Relaxed structures: F-43m ScPdSb(100) on Fd-3m Ge(100)

4 cells of ScPdSb(100) on 5 of Ge(100), with [011] along [01-3]; the film is strained by +0.0% and +0.0% in the plane and +0.2% along its normal. The learned potential PET-MAD placed the film on the substrate, for up to three pairs of terminations. DFT then relaxed up to 6 Å on each side of the interface, with the rest of the substrate held and the rest of the film rigid, and the same atoms of each slab alone.

The interface (80 Ge, 10 H, 28 Pd, 28 Sb and 28 Sc atoms), relaxed in r2SCAN+rVV10:
174
Lattice="4.0008 8.0016 0 -8.0016 4.0008 0 0 0 60.48" pbc="T T F"
H -2.807 2.016 7.847
H -6.807 6.016 7.847
H -2.807 6.016 7.847
H 1.194 6.016 7.847
H -2.807 10.017 7.847
H -1.188 2.007 7.852
H -5.189 6.008 7.852
H -1.188 6.008 7.852
H 2.812 6.008 7.852
H -1.188 10.009 7.852
Ge -3.996 2.009 8.792
Ge 0.005 2.009 8.792
Ge -3.996 6.01 8.792
Ge 0.005 6.01 8.792
Ge -3.996 10.011 8.792
Ge 0.003 0.008 10.169
Ge -3.997 4.009 10.169
Ge 0.003 4.009 10.169
Ge -3.997 8.01 10.169
Ge 0.003 8.01 10.169
Ge -5.998 4.005 11.578
Ge -1.997 4.005 11.578
Ge 2.004 4.005 11.578
Ge -1.997 8.006 11.578
Ge 2.004 8.006 11.578
Ge -1.999 2.005 12.999
Ge -6 6.005 12.999
Ge -1.999 6.005 12.999
Ge 2.001 6.005 12.999
Ge -2 10.006 12.999
Ge -4.001 2 14.416
Ge 0 2 14.416
Ge -4.001 6.001 14.416
Ge 0 6.001 14.416
Ge -4.001 10.002 14.416
Ge 0 0 15.83
Ge -4.001 4.001 15.83
Ge 0 4.001 15.83
Ge -4.001 8.002 15.83
Ge 0 8.002 15.83
Ge -6.001 4.001 17.245
Ge -2 4.001 17.245
Ge 2 4.001 17.245
Ge -2 8.002 17.245
Ge 2 8.002 17.245
Ge -2 2 18.659
Ge -6.001 6.001 18.659
Ge -2 6.001 18.659
Ge 2 6.001 18.659
Ge -2 10.002 18.659
Ge -4.001 2 20.074
Ge 0 2 20.074
Ge -4.001 6.001 20.074
Ge 0 6.001 20.074
Ge -4.001 10.002 20.074
Ge 0 0 21.488
Ge -4.001 4.001 21.488
Ge 0 4.001 21.488
Ge -4.001 8.002 21.488
Ge 0 8.002 21.488
Ge -6.001 4.001 22.903
Ge -2 4.001 22.903
Ge 2 4.001 22.903
Ge -2 8.002 22.903
Ge 2 8.002 22.903
Ge -2 2 24.317
Ge -6.001 6.001 24.317
Ge -2 6.001 24.317
Ge 2 6.001 24.317
Ge -2 10.002 24.317
Ge 0.003 1.941 25.73
Ge -4.011 2.067 25.726
Ge 0.004 6.087 25.685
Ge -3.99 9.936 25.731
Ge -4.016 5.991 25.785
Ge 0.006 4.047 26.966
Ge -0.003 8.089 27.113
Ge -3.954 7.982 27.234
Ge -3.997 11.902 27.164
Ge -4.036 4.001 27.259
Ge -1.902 4.046 28.474
Ge 1.917 4.071 28.489
Ge 1.977 8.06 28.534
Ge -6.059 3.876 28.722
Ge -1.913 8.052 28.655
Ge -6.772 6.045 29.734
Ge -1.252 2.136 29.787
Ge -1.294 5.976 29.859
Ge 1.357 5.99 29.974
Ge -2.512 9.893 30.185
Pd -4.808 6.698 31.097
Pd 1.495 8.412 31.068
Sb -2.662 5.761 32.31
Sb -0.584 9.605 32.299
Sc -5.751 4.615 32.406
Sc -1.572 2.621 32.483
Sc 0.33 6.477 32.457
Sc -3.652 8.842 32.462
Sb 1.255 3.72 32.584
Sb 3.462 7.639 32.637
Pd -3.648 3.682 33.931
Pd -1.661 7.702 33.998
Pd 0.387 1.686 34.159
Pd 2.357 5.662 34.175
Sb -1.664 2.702 35.625
Sb -5.596 4.673 35.619
Sc -2.63 5.686 35.593
Sb 0.332 6.706 35.631
Sb -3.616 8.671 35.642
Sc -0.646 9.699 35.574
Sc 1.37 3.681 35.687
Sc 3.358 7.68 35.691
Pd -0.637 4.688 37.213
Pd -4.637 6.688 37.213
Pd 1.364 8.689 37.213
Pd -2.637 10.689 37.213
Sc -1.637 2.688 38.798
Sb 1.364 3.688 38.798
Sc -5.638 4.688 38.798
Sb -2.637 5.688 38.798
Sc 0.364 6.688 38.798
Sb 3.364 7.688 38.798
Sc -3.637 8.689 38.798
Sb -0.637 9.689 38.798
Pd 0.364 1.687 40.382
Pd -3.637 3.688 40.382
Pd 2.364 5.688 40.382
Pd -1.637 7.689 40.382
Sb -1.637 2.688 41.967
Sc 1.364 3.688 41.967
Sb -5.638 4.688 41.967
Sc -2.637 5.688 41.967
Sb 0.364 6.688 41.967
Sc 3.364 7.688 41.967
Sb -3.637 8.689 41.967
Sc -0.637 9.689 41.967
Pd -0.637 4.688 43.551
Pd -4.637 6.688 43.551
Pd 1.364 8.689 43.551
Pd -2.637 10.689 43.551
Sc -1.637 2.688 45.136
Sb 1.364 3.688 45.136
Sc -5.638 4.688 45.136
Sb -2.637 5.688 45.136
Sc 0.364 6.688 45.136
Sb 3.364 7.688 45.136
Sc -3.637 8.689 45.136
Sb -0.637 9.689 45.136
Pd 0.364 1.687 46.72
Pd -3.637 3.688 46.72
Pd 2.364 5.688 46.72
Pd -1.637 7.689 46.72
Sb -1.639 2.686 48.273
Sc 1.362 3.692 48.305
Sb -5.642 4.688 48.274
Sc -2.643 5.686 48.305
Sb 0.359 6.688 48.274
Sc 3.358 7.686 48.305
Sb -3.639 8.687 48.273
Sc -0.639 9.693 48.305
Pd -0.64 4.689 49.841
Pd -4.643 6.69 49.842
Pd 1.358 8.69 49.842
Pd -2.641 10.69 49.841
Sc -1.707 2.719 51.366
Sc -5.587 4.655 51.371
Sc 0.414 6.656 51.371
Sc -3.707 8.72 51.366
Sb 1.415 3.807 51.528
Sb -2.708 5.563 51.525
Sb 3.293 7.564 51.525
Sb -0.585 9.808 51.528
Pd 0.352 1.689 52.644
Pd -1.648 7.69 52.644

The strained slab of F-43m ScPdSb(100) alone (28 Pd, 28 Sb and 28 Sc atoms), relaxed in r2SCAN+rVV10:
84
Lattice="4.0008 8.0016 0 -8.0016 4.0008 0 0 0 34.56" pbc="T T F"
Pd -4.663 6.705 6.587
Pd 1.338 8.705 6.587
Sb 1.215 3.764 7.706
Sb -2.541 5.642 7.706
Sb 3.461 7.643 7.706
Sb -0.786 9.766 7.706
Sc -1.639 2.751 7.871
Sc -5.688 4.656 7.872
Sc 0.314 6.657 7.872
Sc -3.639 8.752 7.871
Pd 0.337 1.703 9.408
Pd -3.664 3.703 9.408
Pd 2.337 5.703 9.408
Pd -1.664 7.704 9.408
Sc 1.338 3.702 10.933
Sc -2.667 5.704 10.933
Sc 3.335 7.704 10.933
Sc -0.663 9.703 10.933
Sb -1.665 2.7 10.966
Sb -5.665 4.704 10.966
Sb 0.337 6.704 10.966
Sb -3.666 8.701 10.966
Pd -0.666 4.702 12.527
Pd -4.666 6.702 12.527
Pd 1.335 8.703 12.527
Pd -2.666 10.703 12.527
Sc -1.666 2.701 14.111
Sb 1.335 3.702 14.111
Sc -5.667 4.702 14.111
Sb -2.666 5.702 14.111
Sc 0.335 6.702 14.111
Sb 3.335 7.702 14.111
Sc -3.666 8.703 14.111
Sb -0.666 9.703 14.111
Pd 0.335 1.701 15.696
Pd -3.666 3.702 15.696
Pd 2.335 5.702 15.696
Pd -1.666 7.702 15.696
Sb -1.666 2.701 17.28
Sc 1.335 3.702 17.28
Sb -5.667 4.702 17.28
Sc -2.666 5.702 17.28
Sb 0.335 6.702 17.28
Sc 3.335 7.702 17.28
Sb -3.666 8.703 17.28
Sc -0.666 9.703 17.28
Pd -0.666 4.702 18.864
Pd -4.666 6.702 18.864
Pd 1.335 8.703 18.864
Pd -2.666 10.703 18.864
Sc -1.666 2.701 20.449
Sb 1.335 3.702 20.449
Sc -5.667 4.702 20.449
Sb -2.666 5.702 20.449
Sc 0.335 6.702 20.449
Sb 3.335 7.702 20.449
Sc -3.666 8.703 20.449
Sb -0.666 9.703 20.449
Pd 0.335 1.701 22.033
Pd -3.666 3.702 22.033
Pd 2.335 5.702 22.033
Pd -1.666 7.702 22.033
Sb -1.668 2.7 23.586
Sc 1.333 3.706 23.618
Sb -5.671 4.702 23.588
Sc -2.672 5.7 23.618
Sb 0.33 6.702 23.588
Sc 3.329 7.7 23.618
Sb -3.668 8.701 23.586
Sc -0.668 9.707 23.618
Pd -0.669 4.703 25.154
Pd -4.672 6.704 25.155
Pd 1.329 8.704 25.155
Pd -2.67 10.704 25.154
Sc -1.736 2.733 26.679
Sc -5.616 4.669 26.685
Sc 0.385 6.67 26.685
Sc -3.736 8.734 26.679
Sb 1.386 3.821 26.841
Sb -2.737 5.577 26.838
Sb 3.264 7.578 26.838
Sb -0.614 9.822 26.841
Pd 0.323 1.703 27.957
Pd -1.677 7.704 27.957
